Relaxed surfaces of MgMn2P2O8 (P21/c)

Miller indices refer to the conventional cell with roughly a = 6.1 Å, b = 4.8 Å, c = 10.5 Å, beta = 90.5°. A slab's termination, or an adsorbate's site, needn't be the most stable one. Unless it was free, the lattice is the bulk crystal's, which may come from another functional.

A (100) slab (4 Mg, 8 Mn, 32 O and 8 P atoms), relaxed in r2SCAN+U:
52
Lattice="4.7873 0 0 0 10.5229 0 0 0 25.6941" pbc="T T F"
O 3.174 2.035 7.227
O 4.007 7.296 7.227
O 3.952 4.9 8.208
O 3.229 10.162 8.208
P 2.694 1.089 8.305
Mn 4.75 2.952 8.256
P 4.487 6.351 8.305
Mn 2.43 8.214 8.256
O 1.165 1.113 8.47
O 1.228 6.375 8.47
O 3.443 1.609 9.626
O 3.738 6.871 9.626
Mg 4.742 0.005 9.751
Mg 2.439 5.266 9.751
O 1.129 3.636 9.948
O 1.264 8.897 9.948
O 3.662 4.198 11.049
O 3.519 9.46 11.049
P 0.394 4.248 11.207
P 2 9.509 11.207
O 1.422 0.407 11.283
O 0.972 5.669 11.283
Mn 2.489 2.272 11.42
Mn 4.692 7.533 11.42
O 0.861 3.364 12.374
O 1.532 8.625 12.374
O 3.255 1.872 13.321
O 3.926 7.133 13.321
Mn 0.096 2.964 14.274
Mn 2.298 8.225 14.274
O 3.816 4.828 14.411
O 3.365 10.09 14.411
P 2.788 0.988 14.487
P 4.393 6.249 14.487
O 1.268 1.037 14.645
O 1.125 6.299 14.645
O 3.523 1.599 15.746
O 3.658 6.861 15.746
Mg 2.348 5.23 15.943
Mg 0.045 10.492 15.943
O 1.049 3.626 16.069
O 1.345 8.888 16.069
O 3.559 4.122 17.225
O 3.622 9.384 17.225
Mn 2.357 2.283 17.438
P 0.3 4.146 17.389
Mn 0.037 7.545 17.438
P 2.093 9.408 17.389
O 1.559 0.335 17.487
O 0.835 5.597 17.487
O 0.78 3.201 18.467
O 1.614 8.462 18.467

A (10-2) slab (6 Mg, 12 Mn, 48 O and 12 P atoms), relaxed in r2SCAN+U:
78
Lattice="4.7873 0 0 0 16.2226 0 0 0 24.8737" pbc="T T F"
O 3.325 7.75 7.114
O 3.855 15.861 7.114
O 1.125 5.412 7.388
O 1.269 13.524 7.388
Mn 4.642 3.764 7.713
Mn 2.539 11.875 7.713
O 3.913 1.995 8.058
O 3.268 10.106 8.058
P 4.42 0.525 8.187
P 2.761 8.637 8.187
O 1.159 0.513 8.328
Mg 4.78 6.938 8.255
O 1.235 8.625 8.328
Mg 2.4 15.05 8.255
O 3.452 5.238 8.524
O 3.729 13.349 8.524
P 1.936 5.116 8.69
P 0.458 13.227 8.69
O 1.535 3.655 9.014
O 0.859 11.767 9.014
O 3.698 0.055 9.527
O 3.483 8.166 9.527
Mn 2.329 1.835 9.695
O 1.391 6.124 9.708
Mn 0.065 9.946 9.695
O 1.003 14.235 9.708
O 3.369 3.032 11.148
O 3.811 11.143 11.148
Mn 2.508 7.152 11.217
Mn 4.672 15.263 11.217
O 1.264 0.92 11.335
O 1.129 9.031 11.335
O 3.268 5.405 12.094
O 3.913 13.516 12.094
P 2.787 3.958 12.234
P 4.394 12.069 12.234
Mg 0 2.178 12.437
O 1.269 3.86 12.37
Mg 2.394 10.289 12.437
O 1.125 11.972 12.37
O 3.519 0.495 12.503
O 3.662 8.607 12.503
P 2 0.398 12.638
P 0.393 8.509 12.638
O 0.874 7.062 12.778
O 1.519 15.174 12.778
O 3.523 3.436 13.538
O 3.658 11.547 13.538
O 1.418 1.324 13.725
Mn 0.115 5.315 13.657
O 0.975 9.435 13.725
Mn 2.279 13.426 13.657
Mn 2.458 2.521 15.178
O 3.784 6.344 15.164
Mn 4.723 10.632 15.178
O 3.397 14.455 15.164
O 1.089 4.3 15.345
O 1.305 12.412 15.345
O 3.253 0.701 15.859
O 3.928 8.812 15.859
P 4.329 7.351 16.183
P 2.852 15.463 16.183
O 1.058 7.229 16.348
O 1.335 15.341 16.348
O 3.628 3.842 16.544
O 3.553 11.953 16.544
Mg 2.387 5.528 16.618
Mg 0.007 13.64 16.618
P 0.367 3.83 16.685
P 2.027 11.941 16.685
O 0.874 2.361 16.816
O 1.52 10.472 16.816
Mn 0.146 0.592 17.161
Mn 2.248 8.703 17.161
O 3.518 7.055 17.485
O 3.663 15.166 17.485
O 0.931 4.717 17.759
O 1.462 12.828 17.759

A (10-1) slab (4 Mg, 8 Mn, 32 O and 8 P atoms), relaxed in r2SCAN+U:
52
Lattice="4.7873 0 0 0 12.2113 0 0 0 25.2759" pbc="T T F"
O 3.299 9.651 7.117
O 3.145 12.209 7.554
P 2.729 10.792 7.923
O 1.091 7.391 8.117
O 1.195 10.708 8.09
Mg 4.726 9.118 8.422
Mn 0.016 0.088 8.816
Mn 4.621 5.926 8.911
O 3.426 7.555 9.211
P 1.913 7.501 9.439
O 3.468 10.582 9.363
O 3.962 1.806 9.777
O 3.975 4.329 9.863
O 1.543 6.175 10.171
O 1.371 8.734 10.151
P 4.503 3.031 10.509
O 1.233 3.04 10.667
O 1.17 12.131 10.675
Mn 2.515 10.219 11.191
Mg 2.477 1.405 11.267
Mn 2.377 4.795 11.474
O 3.755 2.998 11.901
O 3.716 12.118 11.943
P 0.447 12.051 12.074
O 3.439 6.323 12.47
O 3.313 8.88 12.601
O 0.92 10.725 12.675
O 1.045 1.071 12.805
P 2.84 7.554 13.201
O 1.323 7.487 13.334
O 1.362 4.396 13.374
Mn 4.77 2.598 13.8
Mg 0.084 5.988 14.007
Mn 0.122 9.385 14.084
O 3.627 4.353 14.608
O 3.564 7.473 14.601
P 2.109 4.362 14.766
O 3.938 1.218 15.105
O 3.766 10.87 15.126
O 1.582 3.065 15.412
O 1.569 5.587 15.499
P 4.308 12.103 15.837
O 1.075 9.023 15.913
O 1.033 12.05 16.065
Mn 2.229 1.467 16.363
Mn 2.41 7.305 16.459
Mg 2.334 10.486 16.853
O 3.486 0.003 17.159
O 3.589 8.896 17.186
P 0.336 8.813 17.353
O 0.753 7.395 17.721
O 0.907 9.954 18.16
